Relaxed point defects in AgGaTeS (Cc)

Each is one defect in a periodic cell, named by the atoms that it adds and removes. Nearby atoms may have rearranged, and its site needn't be the most stable one. Unless it was free, the lattice is the bulk crystal's, which may come from another functional.

Li in place of one Ga atom (Ag24Ga23LiS24Te24, charge -2), relaxed in r2SCAN+rVV10:
96
Lattice="0.4638 -8.545 11.1396 0.4638 8.545 11.1396 -13.0097 0 -5.5809" pbc="T T T"
Ga -10.497 -0.911 -2.797
S -10.65 0.867 -1.35
Ga -12.59 0.884 -0.038
Ag -8.568 1.336 0.002
Ga -4.019 1.045 0.052
Te -12.426 3.121 1.345
Te -8.141 -1.103 1.363
S -12.644 -0.907 1.436
S -4.136 -0.873 1.39
S -8.395 3.402 1.431
Ga -10.209 -5.207 2.774
Ag -10.536 -1.235 2.761
Ga -5.951 -0.922 2.792
Ag -6.279 2.967 2.764
Ga -10.266 3.323 2.777
Ag -2.079 -1.189 2.885
S -10.322 -3.342 4.113
Te -1.625 1.219 4.084
S -1.887 -3.366 4.185
Te -5.91 -3.141 4.161
S -6.112 0.884 4.228
Te -10.181 1.137 4.186
S -10.402 5.143 4.207
Ga -12.128 -3.399 5.553
Ga -3.722 -3.309 5.585
Ag -8.284 -2.972 5.591
Ag 0.192 -2.964 5.576
Ga -7.972 0.937 5.576
Ag -3.934 1.306 5.554
Ga -12.263 5.244 5.572
Ga -3.67 5.308 5.596
Ag -8.296 5.573 5.561
S -12.288 -5.169 6.865
Te -12.203 -1.161 6.938
Te -12.238 7.446 6.946
Te -7.936 -5.389 6.958
S -3.875 -5.15 6.976
Te -3.686 -1.117 6.975
S -8.164 -0.881 6.998
Te -7.939 3.147 6.951
S -12.425 3.396 6.965
S -3.899 3.429 6.972
S -8.184 7.675 6.956
Ag -1.801 2.962 8.338
Ga -5.727 3.339 8.341
Ag -10.347 -5.597 8.354
Ag -1.801 -5.514 8.42
Ga -5.735 -5.221 8.352
Ag -6.076 -1.312 8.377
Ga -10.033 -0.96 8.365
Ga -1.486 -0.987 8.385
Ag -10.335 2.973 8.359
Ag -6.138 7.255 8.395
Te -5.729 -7.413 9.732
Te -5.678 1.13 9.721
Te -9.958 5.41 9.716
Te -1.432 5.404 9.711
S -1.691 -7.634 9.787
S -5.906 -3.396 9.765
Te -9.976 -3.162 9.755
Te -1.401 -3.138 9.824
S -10.175 0.882 9.772
S -1.644 0.879 9.764
S -5.909 5.155 9.767
Ag 0.414 -7.233 11.112
Ga -7.763 -3.339 11.132
Ga -3.489 0.921 11.145
Ag -8.068 1.277 11.131
Ga -7.763 5.232 11.134
Ag -3.807 5.588 11.139
Ag -3.822 -3.14 11.243
Ga -12.026 0.969 11.154
Ag 0.437 1.265 11.187
Te -7.697 -1.13 12.514
S -3.666 -0.918 12.524
Te -3.442 3.146 12.505
Te -11.963 3.177 12.526
S -7.91 3.385 12.514
S -12.189 -0.825 12.596
Te -3.388 -5.451 12.662
Li -1.057 -5.006 13.921
Ag -10.08 -1.328 13.931
Ag -1.606 -1.345 13.948
Ga -5.498 -0.962 13.934
Ag -5.829 2.985 13.927
Ga -1.258 3.343 13.94
Te -5.435 -3.147 15.328
S -5.659 0.891 15.326
Te -9.7 1.12 15.27
Te -1.188 1.117 15.28
S -1.407 -3.296 15.452
Ga -7.523 0.964 16.695
Ag -3.559 1.3 16.712
Ag 0.655 -2.933 16.792
Te -3.273 -1.068 18.168
Ga -1.061 -0.895 19.523

Li in place of one Ga atom (Ag24Ga23LiS24Te24, charge -1, atomic moments summing to 0.7 μB), relaxed in r2SCAN+rVV10:
96
Lattice="0.4638 -8.545 11.1396 0.4638 8.545 11.1396 -13.0097 0 -5.5809" pbc="T T T"
Ga -10.494 -0.917 -2.808
S -10.653 0.881 -1.379
Ga -12.573 0.904 -0.064
Ga -3.984 0.98 0.032
Ag -8.577 1.336 -0.011
Te -8.137 -1.096 1.351
S -12.648 -0.896 1.405
S -4.109 -0.899 1.398
Te -12.434 3.12 1.353
S -8.377 3.393 1.429
Ag -10.536 -1.223 2.737
Ag -6.229 2.962 2.723
Ga -10.209 -5.198 2.766
Ga -5.946 -0.933 2.78
Ga -10.255 3.327 2.776
Ag -2.015 -1.196 2.886
S -10.328 -3.331 4.1
Te -1.709 1.204 4.14
S -1.877 -3.373 4.17
Te -5.915 -3.143 4.158
S -6.127 0.884 4.209
Te -10.192 1.137 4.18
S -10.41 5.158 4.194
Ga -12.121 -3.389 5.553
Ga -3.716 -3.318 5.559
Ag -8.295 -2.985 5.585
Ag 0.192 -2.976 5.581
Ga -7.985 0.938 5.57
Ag -4.022 1.276 5.63
Ga -12.273 5.24 5.563
Ga -3.706 5.309 5.6
Ag -8.299 5.571 5.558
S -12.286 -5.18 6.849
Te -7.948 3.148 6.947
Te -12.227 7.466 6.915
Te -7.922 -5.391 6.955
S -3.863 -5.148 6.965
Te -12.205 -1.167 6.953
Te -3.676 -1.136 6.98
S -8.159 -0.889 6.986
S -12.422 3.398 6.96
S -3.907 3.428 6.975
S -8.179 7.673 6.951
Ag -10.342 -5.568 8.341
Ga -5.715 -5.216 8.342
Ag -1.815 2.967 8.345
Ga -5.742 3.331 8.344
Ag -1.794 -5.513 8.413
Ag -6.077 -1.316 8.376
Ga -10.023 -0.956 8.36
Ga -1.467 -0.969 8.383
Ag -10.337 2.979 8.366
Ag -6.156 7.27 8.412
Te -5.715 -7.404 9.743
Te -5.685 1.122 9.723
Te -9.964 5.415 9.713
Te -1.439 5.405 9.707
S -1.678 -7.644 9.759
S -5.88 -3.399 9.774
Te -9.965 -3.158 9.755
Te -1.392 -3.136 9.81
S -10.166 0.884 9.763
S -1.639 0.885 9.765
S -5.915 5.154 9.759
Ag 0.425 -7.219 11.065
Ga -7.752 -3.339 11.134
Ga -3.49 0.92 11.138
Ga -12.02 0.963 11.135
Ag -8.073 1.283 11.138
Ga -7.767 5.233 11.128
Ag -3.815 5.57 11.133
Ag -3.806 -3.125 11.231
Ag 0.436 1.258 11.201
Te -7.698 -1.129 12.511
S -3.662 -0.918 12.525
Te -3.447 3.139 12.501
Te -11.961 3.166 12.516
S -7.91 3.391 12.511
Te -3.346 -5.473 12.611
S -12.189 -0.841 12.564
Li -1.017 -4.996 13.949
Ag -10.088 -1.315 13.912
Ga -5.498 -0.96 13.927
Ag -5.836 2.987 13.925
Ga -1.26 3.337 13.921
Ag -1.609 -1.332 13.965
Te -5.45 -3.155 15.309
S -5.651 0.891 15.317
Te -9.684 1.124 15.256
Te -1.189 1.123 15.277
S -1.437 -3.289 15.457
Ga -7.509 0.963 16.686
Ag -3.556 1.295 16.71
Ag 0.645 -2.962 16.777
Te -3.29 -1.066 18.169
Ga -1.053 -0.907 19.496
